Relaxed structures from a DFT study of the Ga vacancy at the Ga core of the 30° Shockley partial in GaAs (F-43m)

They can include metastable forms and reference structures, such as a clean host or a free molecule. Learned potentials proposed many of the starting structures, and made any amorphous part.

The defect in the perfect supercell (As288Ga287, charge -3), relaxed in r2SCAN:
575
Lattice="20.8284 -19.6372 0 20.8284 19.6372 0 0 0 16.0337" pbc="T T T"
As 20.822 -17.188 -0.001
Ga 23.134 -16.366 0
As 16.197 -13.91 0
As 23.14 -13.911 0
Ga 18.511 -13.092 0
Ga 25.456 -13.087 -0.001
As 11.57 -10.634 0
As 18.513 -10.636 0.001
As 25.459 -10.636 0
Ga 13.884 -9.816 0
Ga 20.829 -9.819 0
As 13.884 -7.36 0
As 20.83 -7.364 0.001
As 27.792 -7.36 -0.001
Ga 23.151 -6.55 -0.001
Ga 9.252 -6.541 0
Ga 16.2 -6.542 0
As 9.254 -4.086 0
As 16.201 -4.087 0
As 23.152 -4.094 0
Ga 4.615 -3.272 0
Ga 11.569 -3.264 0
Ga 18.519 -3.271 0
As 4.623 -0.817 0
As 11.571 -0.81 0
As 18.518 -0.816 0
As 25.468 -0.826 -0.001
As 32.402 -0.84 -0.001
Ga 6.936 0.008 0
Ga 13.886 0.014 0
Ga 20.836 0 -0.001
Ga 41.637 -0.01 -0.001
As 27.777 2.447 0
As 6.942 2.461 -0.001
As 13.886 2.465 -0.001
As 20.832 2.454 -0.001
As 34.712 2.451 0
Ga 9.257 3.293 -0.001
Ga 16.201 3.291 -0.001
Ga 23.148 3.271 -0.001
Ga 30.092 3.268 -0.001
Ga 37.022 3.268 -0.001
As 23.143 5.726 -0.001
As 30.086 5.727 0
Ga 25.457 6.544 0
Ga 32.399 6.545 0
Ga 18.508 6.56 0
As 25.455 9 -0.001
Ga 20.812 9.82 0
Ga 27.767 9.82 0
Ga 13.893 9.959 0.009
As 27.768 12.276 -0.001
Ga 16.068 13.036 0.009
Ga 23.124 13.088 -0.001
As 23.133 15.544 -0.002
Ga 33.635 -6.602 1.897
Ga 19.662 -16.369 2.003
As 19.668 -13.912 2.004
As 26.617 -13.905 2.003
Ga 15.04 -13.092 2.004
Ga 21.983 -13.092 2.004
As 15.041 -10.635 2.005
As 21.985 -10.637 2.005
As 28.94 -10.626 1.997
Ga 10.412 -9.816 2.004
Ga 17.355 -9.817 2.005
Ga 24.304 -9.818 2.003
Ga 31.265 -9.793 1.978
As 10.412 -7.36 2.004
As 17.356 -7.362 2.005
As 24.305 -7.364 2.006
As 31.266 -7.348 1.973
Ga 26.632 -6.555 1.993
Ga 12.726 -6.54 2.004
Ga 19.674 -6.546 2.005
As 5.781 -4.088 2.003
As 12.727 -4.085 2.004
As 19.676 -4.091 2.004
As 26.631 -4.097 2.002
As 33.549 -4.12 1.972
Ga 8.093 -3.267 2.004
Ga 15.043 -3.266 2.004
Ga 21.996 -3.277 2.003
Ga 28.965 -3.299 1.975
Ga 35.853 -3.305 1.978
As 1.149 -0.822 2.003
As 8.097 -0.813 2.004
As 15.043 -0.812 2.004
As 21.993 -0.821 2.004
As 28.939 -0.833 2.002
As 35.864 -0.835 1.997
Ga 3.46 0 2.004
Ga 10.412 0.012 2.004
Ga 17.36 0.006 2.003
Ga 24.313 -0.008 2.002
Ga 31.257 -0.015 1.993
Ga 38.169 -0.014 1.999
As 24.305 2.45 2.004
As 31.243 2.449 2.005
As 38.18 2.448 2.003
As 3.468 2.455 2.004
As 10.415 2.464 2.003
As 17.358 2.458 2.002
Ga 5.783 3.28 2.003
Ga 12.73 3.294 2.003
Ga 19.674 3.277 2.004
Ga 26.622 3.266 2.003
Ga 33.556 3.267 2.002
As 12.729 5.741 1.998
As 19.671 5.729 2.002
As 26.616 5.724 2.004
As 33.555 5.727 2.005
Ga 21.984 6.547 2.004
Ga 28.929 6.545 2.004
Ga 8.106 6.564 1.999
Ga 15.045 6.568 2.004
As 15.036 9.009 1.99
As 21.983 9.001 2.002
As 28.927 9.002 2.004
Ga 17.344 9.827 2.007
Ga 24.294 9.818 2.004
As 17.346 12.276 1.99
As 24.295 12.274 2.002
Ga 19.649 13.082 2.003
Ga 26.606 13.093 2.003
As 19.658 15.54 1.998
Ga 21.965 16.357 2.002
As 20.823 -17.186 4.008
Ga 23.136 -16.364 4.008
As 16.196 -13.912 4.009
As 23.142 -13.909 4.008
Ga 18.51 -13.093 4.008
Ga 25.459 -13.086 4.007
As 11.569 -10.635 4.009
As 18.512 -10.637 4.009
As 25.463 -10.634 4.008
Ga 13.883 -9.816 4.009
Ga 20.829 -9.819 4.009
Ga 27.786 -9.814 4.001
As 13.883 -7.36 4.008
As 20.83 -7.364 4.01
As 27.786 -7.362 4.004
Ga 30.121 -6.561 3.98
Ga 9.253 -6.541 4.008
Ga 16.199 -6.542 4.008
Ga 23.151 -6.55 4.008
As 9.254 -4.086 4.008
As 16.201 -4.087 4.008
As 23.152 -4.094 4.008
As 30.098 -4.101 4.002
As 37.018 -4.102 4
Ga 4.618 -3.272 4.008
Ga 11.569 -3.265 4.008
Ga 18.519 -3.271 4.008
Ga 25.477 -3.284 4.004
Ga 32.425 -3.303 3.98
As 4.624 -0.816 4.008
As 11.571 -0.811 4.008
As 18.518 -0.817 4.008
As 25.466 -0.825 4.008
As 32.401 -0.835 4.004
As 39.334 -0.827 4.006
Ga 6.937 0.007 4.008
Ga 13.886 0.011 4.008
Ga 20.836 -0.001 4.008
Ga 27.788 -0.015 4.004
Ga 34.714 -0.018 4.001
Ga 41.643 -0.007 4.007
As 27.776 2.447 4.008
As 34.711 2.446 4.008
As 6.943 2.461 4.008
As 13.886 2.462 4.007
As 20.832 2.453 4.008
Ga 9.258 3.288 4.008
Ga 16.204 3.281 4.009
Ga 23.149 3.27 4.008
Ga 30.091 3.267 4.008
Ga 37.022 3.265 4.007
As 9.261 5.738 4.006
As 16.201 5.729 4.007
As 23.145 5.725 4.008
As 30.085 5.726 4.01
Ga 18.514 6.55 4.009
Ga 25.458 6.543 4.008
Ga 32.399 6.545 4.009
Ga 11.58 6.566 4.005
As 11.577 9.012 4
As 18.515 9 4.007
As 25.457 9 4.008
Ga 13.9 9.83 4.001
Ga 20.824 9.818 4.009
Ga 27.768 9.82 4.008
As 13.878 12.277 3.993
As 20.827 12.272 4.006
As 27.769 12.276 4.007
Ga 16.193 13.073 4
Ga 23.135 13.088 4.009
As 23.136 15.545 4.007
Ga 18.497 16.349 4.005
Ga 19.664 -16.369 6.013
As 19.669 -13.911 6.013
As 26.617 -13.904 6.013
Ga 15.039 -13.094 6.013
Ga 21.984 -13.091 6.013
As 15.04 -10.636 6.013
As 21.987 -10.636 6.013
As 28.937 -10.629 6.013
Ga 10.411 -9.816 6.013
Ga 17.355 -9.818 6.013
Ga 24.307 -9.818 6.013
As 10.412 -7.36 6.013
As 17.355 -7.362 6.013
As 24.309 -7.364 6.013
As 31.25 -7.36 6.013
Ga 26.636 -6.554 6.013
Ga 33.577 -6.561 6.013
Ga 12.725 -6.54 6.013
Ga 19.672 -6.546 6.013
As 5.781 -4.088 6.013
As 12.727 -4.086 6.013
As 19.675 -4.09 6.013
As 26.627 -4.096 6.013
As 33.554 -4.101 6.013
Ga 8.094 -3.267 6.013
Ga 15.043 -3.266 6.013
Ga 21.996 -3.277 6.013
Ga 28.955 -3.292 6.013
Ga 35.87 -3.296 6.013
As 1.15 -0.821 6.013
As 8.098 -0.813 6.013
As 15.043 -0.813 6.013
As 21.992 -0.821 6.013
As 28.937 -0.83 6.013
As 35.866 -0.831 6.013
Ga 3.462 0.001 6.013
Ga 10.412 0.011 6.013
Ga 17.361 0.003 6.013
Ga 24.312 -0.007 6.013
Ga 31.256 -0.019 6.013
Ga 38.175 -0.013 6.013
As 24.305 2.45 6.013
As 31.244 2.445 6.013
As 38.18 2.448 6.013
As 3.469 2.456 6.013
As 10.415 2.463 6.013
As 17.36 2.454 6.013
Ga 5.784 3.28 6.013
Ga 12.731 3.288 6.013
Ga 19.676 3.274 6.013
Ga 26.622 3.266 6.013
Ga 33.557 3.264 6.013
As 12.731 5.737 6.013
As 19.674 5.726 6.013
As 26.616 5.724 6.013
As 33.554 5.724 6.013
Ga 21.987 6.545 6.013
Ga 28.928 6.546 6.013
Ga 8.107 6.558 6.013
Ga 15.048 6.556 6.013
As 15.043 9.002 6.013
As 21.987 8.999 6.013
As 28.926 9.003 6.013
Ga 10.434 9.826 6.013
Ga 17.356 9.819 6.013
Ga 24.297 9.818 6.013
As 17.355 12.271 6.013
As 24.3 12.273 6.013
Ga 19.663 13.083 6.013
Ga 26.61 13.093 6.013
As 19.663 15.541 6.013
Ga 21.972 16.358 6.013
As 20.823 -17.186 8.017
Ga 23.136 -16.364 8.017
As 16.196 -13.912 8.017
As 23.142 -13.909 8.017
Ga 18.51 -13.093 8.017
Ga 25.459 -13.086 8.018
As 11.569 -10.635 8.017
As 18.512 -10.637 8.017
As 25.463 -10.634 8.018
Ga 13.883 -9.816 8.017
Ga 20.829 -9.819 8.017
Ga 27.786 -9.814 8.024
As 13.883 -7.36 8.017
As 20.83 -7.364 8.016
As 27.787 -7.362 8.021
Ga 30.121 -6.561 8.046
Ga 9.253 -6.541 8.017
Ga 16.199 -6.542 8.017
Ga 23.151 -6.55 8.017
As 9.254 -4.086 8.017
As 16.201 -4.087 8.017
As 23.152 -4.093 8.017
As 30.098 -4.101 8.024
As 37.018 -4.102 8.026
Ga 4.618 -3.272 8.017
Ga 11.569 -3.265 8.017
Ga 18.519 -3.271 8.017
Ga 25.477 -3.284 8.021
Ga 32.425 -3.303 8.046
As 4.624 -0.816 8.017
As 11.571 -0.811 8.017
As 18.518 -0.817 8.018
As 25.466 -0.825 8.017
As 32.401 -0.835 8.021
As 39.334 -0.827 8.019
Ga 6.937 0.007 8.017
Ga 13.886 0.011 8.017
Ga 20.836 -0.001 8.018
Ga 27.788 -0.015 8.021
Ga 34.714 -0.018 8.024
Ga 41.643 -0.007 8.018
As 27.776 2.447 8.017
As 34.711 2.446 8.018
As 6.943 2.461 8.018
As 13.886 2.462 8.019
As 20.832 2.453 8.018
Ga 9.258 3.288 8.018
Ga 16.204 3.281 8.017
Ga 23.149 3.27 8.018
Ga 30.091 3.267 8.017
Ga 37.022 3.265 8.018
As 9.261 5.738 8.019
As 16.201 5.729 8.019
As 23.145 5.725 8.018
As 30.085 5.726 8.016
Ga 18.514 6.55 8.016
Ga 25.458 6.543 8.017
Ga 32.398 6.545 8.017
Ga 11.58 6.566 8.021
As 11.577 9.012 8.026
As 18.515 9 8.019
As 25.457 9 8.018
Ga 13.9 9.83 8.025
Ga 20.823 9.818 8.016
Ga 27.768 9.82 8.017
As 13.878 12.277 8.032
As 20.827 12.272 8.019
As 27.769 12.276 8.018
Ga 16.193 13.073 8.025
Ga 23.135 13.088 8.016
As 23.136 15.545 8.018
Ga 18.497 16.349 8.021
Ga 19.662 -16.369 10.022
As 19.668 -13.912 10.021
As 26.617 -13.905 10.022
Ga 15.04 -13.092 10.021
Ga 21.983 -13.092 10.021
As 15.04 -10.635 10.021
As 21.985 -10.637 10.02
As 28.94 -10.626 10.028
Ga 10.412 -9.816 10.021
Ga 17.355 -9.817 10.021
Ga 24.304 -9.818 10.023
Ga 31.266 -9.793 10.047
As 10.412 -7.36 10.021
As 17.356 -7.362 10.021
As 24.305 -7.364 10.02
Ga 26.632 -6.555 10.033
Ga 12.726 -6.54 10.021
Ga 19.674 -6.546 10.021
As 5.781 -4.088 10.022
As 12.727 -4.085 10.021
As 19.676 -4.091 10.021
As 26.631 -4.097 10.024
Ga 8.093 -3.267 10.021
Ga 15.043 -3.266 10.021
Ga 21.996 -3.277 10.022
Ga 35.853 -3.305 10.047
As 1.149 -0.822 10.022
As 8.097 -0.813 10.022
As 15.043 -0.812 10.022
As 21.992 -0.821 10.022
As 28.939 -0.833 10.024
As 35.864 -0.835 10.028
Ga 3.46 0 10.022
Ga 10.412 0.012 10.022
Ga 17.36 0.006 10.022
Ga 24.313 -0.008 10.023
Ga 31.257 -0.014 10.032
Ga 38.169 -0.014 10.026
As 24.305 2.45 10.022
As 31.243 2.449 10.02
As 38.18 2.448 10.022
As 3.468 2.455 10.021
As 10.415 2.464 10.023
As 17.358 2.458 10.023
Ga 5.783 3.281 10.022
Ga 12.73 3.294 10.023
Ga 19.674 3.277 10.022
Ga 26.622 3.266 10.022
Ga 33.556 3.267 10.023
As 12.729 5.741 10.028
As 19.671 5.729 10.024
As 26.616 5.724 10.021
As 33.555 5.727 10.02
Ga 21.984 6.547 10.021
Ga 28.929 6.545 10.021
Ga 8.106 6.564 10.026
Ga 15.045 6.568 10.022
As 15.036 9.009 10.036
As 21.983 9.001 10.023
As 28.927 9.002 10.021
Ga 17.344 9.827 10.018
Ga 24.294 9.818 10.022
As 17.346 12.276 10.036
As 24.295 12.274 10.023
Ga 19.649 13.082 10.022
Ga 26.606 13.093 10.022
As 19.658 15.54 10.028
Ga 21.965 16.357 10.023
As 31.266 -7.348 10.053
Ga 33.635 -6.602 10.129
As 33.548 -4.12 10.053
Ga 28.965 -3.299 10.05
As 20.822 -17.188 12.026
Ga 23.134 -16.366 12.025
As 16.197 -13.91 12.025
As 23.14 -13.911 12.025
Ga 18.511 -13.092 12.025
Ga 25.456 -13.087 12.027
As 11.57 -10.634 12.025
As 18.513 -10.636 12.025
As 25.459 -10.636 12.025
Ga 13.884 -9.816 12.025
Ga 20.829 -9.819 12.025
Ga 27.78 -9.809 12.037
As 13.884 -7.36 12.025
As 20.83 -7.364 12.025
As 27.792 -7.36 12.027
Ga 23.151 -6.55 12.026
Ga 9.252 -6.541 12.026
Ga 16.2 -6.542 12.025
As 9.254 -4.086 12.026
As 16.201 -4.087 12.025
As 23.152 -4.094 12.025
As 30.124 -4.119 12.034
As 37 -4.119 12.05
Ga 4.615 -3.272 12.026
Ga 11.569 -3.264 12.025
Ga 18.519 -3.271 12.025
Ga 25.477 -3.286 12.03
As 4.623 -0.817 12.026
As 11.571 -0.81 12.026
As 18.518 -0.816 12.026
As 25.468 -0.826 12.026
As 32.402 -0.839 12.026
As 39.331 -0.831 12.028
Ga 6.936 0.008 12.026
Ga 13.886 0.014 12.026
Ga 20.836 0 12.026
Ga 27.791 -0.014 12.03
Ga 34.706 -0.013 12.037
Ga 41.637 -0.009 12.026
As 27.777 2.447 12.025
As 6.942 2.461 12.026
As 13.886 2.465 12.027
As 20.832 2.454 12.026
As 34.712 2.451 12.025
Ga 9.257 3.293 12.026
Ga 16.2 3.291 12.027
Ga 23.148 3.271 12.026
Ga 30.092 3.268 12.026
Ga 37.022 3.268 12.027
As 9.264 5.741 12.028
As 16.195 5.738 12.03
As 23.143 5.726 12.026
As 30.085 5.727 12.025
Ga 25.457 6.544 12.025
Ga 32.399 6.545 12.025
Ga 11.577 6.598 12.03
Ga 18.508 6.56 12.025
As 11.587 9.035 12.05
As 18.503 9.008 12.03
As 25.455 9 12.026
Ga 20.812 9.821 12.025
Ga 27.767 9.82 12.026
Ga 13.893 9.959 12.017
As 20.816 12.274 12.03
As 27.768 12.276 12.026
Ga 16.068 13.036 12.017
Ga 23.124 13.088 12.026
As 23.133 15.544 12.027
Ga 18.465 16.34 12.03
Ga 30.15 -6.601 12.139
Ga 32.472 -3.316 12.139
As 13.756 12.364 12.254
Ga 19.662 -16.367 14.03
As 19.669 -13.91 14.03
As 26.614 -13.908 14.03
Ga 15.04 -13.092 14.03
Ga 21.983 -13.091 14.03
As 15.041 -10.634 14.03
As 21.985 -10.636 14.03
As 28.945 -10.628 14.03
Ga 10.412 -9.816 14.03
Ga 17.356 -9.817 14.03
Ga 24.304 -9.818 14.03
Ga 31.236 -9.679 14.03
As 10.412 -7.36 14.03
As 17.357 -7.361 14.03
As 24.304 -7.364 14.03
As 31.503 -7.275 14.03
Ga 26.633 -6.56 14.03
Ga 12.726 -6.54 14.03
Ga 19.674 -6.546 14.03
As 33.557 -4.368 14.029
As 5.78 -4.089 14.03
As 12.727 -4.085 14.03
As 19.675 -4.09 14.03
As 26.634 -4.1 14.029
Ga 8.093 -3.266 14.03
Ga 15.043 -3.265 14.03
Ga 21.996 -3.277 14.03
Ga 28.971 -3.303 14.03
Ga 35.736 -3.315 14.029
As 1.147 -0.824 14.03
As 8.097 -0.812 14.03
As 15.043 -0.812 14.03
As 21.993 -0.821 14.03
As 28.943 -0.834 14.029
As 35.866 -0.839 14.029
Ga 3.457 -0.002 14.03
Ga 10.412 0.014 14.03
Ga 17.36 0.008 14.03
Ga 24.313 -0.008 14.03
Ga 31.262 -0.013 14.029
Ga 38.163 -0.012 14.03
As 3.466 2.453 14.03
As 10.415 2.465 14.03
As 17.358 2.46 14.03
As 24.305 2.45 14.03
As 31.244 2.451 14.03
As 38.182 2.451 14.03
Ga 5.779 3.279 14.03
Ga 12.729 3.3 14.03
Ga 19.673 3.28 14.03
Ga 26.622 3.267 14.03
Ga 33.557 3.268 14.029
As 12.729 5.746 14.03
As 19.669 5.732 14.03
As 26.616 5.725 14.03
As 33.556 5.728 14.03
Ga 21.982 6.548 14.03
Ga 28.929 6.545 14.03
Ga 8.101 6.568 14.03
Ga 15.038 6.596 14.03
As 15.015 9.033 14.03
As 21.98 9.002 14.03
As 28.927 9.002 14.03
Ga 17.322 9.842 14.03
Ga 24.291 9.818 14.03
As 17.316 12.287 14.03
As 24.294 12.274 14.029
Ga 19.62 13.078 14.03
Ga 26.605 13.093 14.03
As 19.653 15.538 14.03
Ga 21.959 16.355 14.029
As 13.756 12.363 15.805
Ga 30.15 -6.601 15.92
Ga 32.472 -3.316 15.92
Ga 27.78 -9.809 16.022
As 30.124 -4.119 16.025
As 36.999 -4.119 16.009
Ga 25.477 -3.286 16.029
As 39.331 -0.831 16.031
Ga 27.791 -0.014 16.029
Ga 34.706 -0.013 16.022
As 9.264 5.741 16.031
As 16.195 5.738 16.029
Ga 11.576 6.598 16.029
As 11.587 9.034 16.01
As 18.503 9.008 16.03
As 20.816 12.274 16.029
Ga 18.465 16.34 16.029
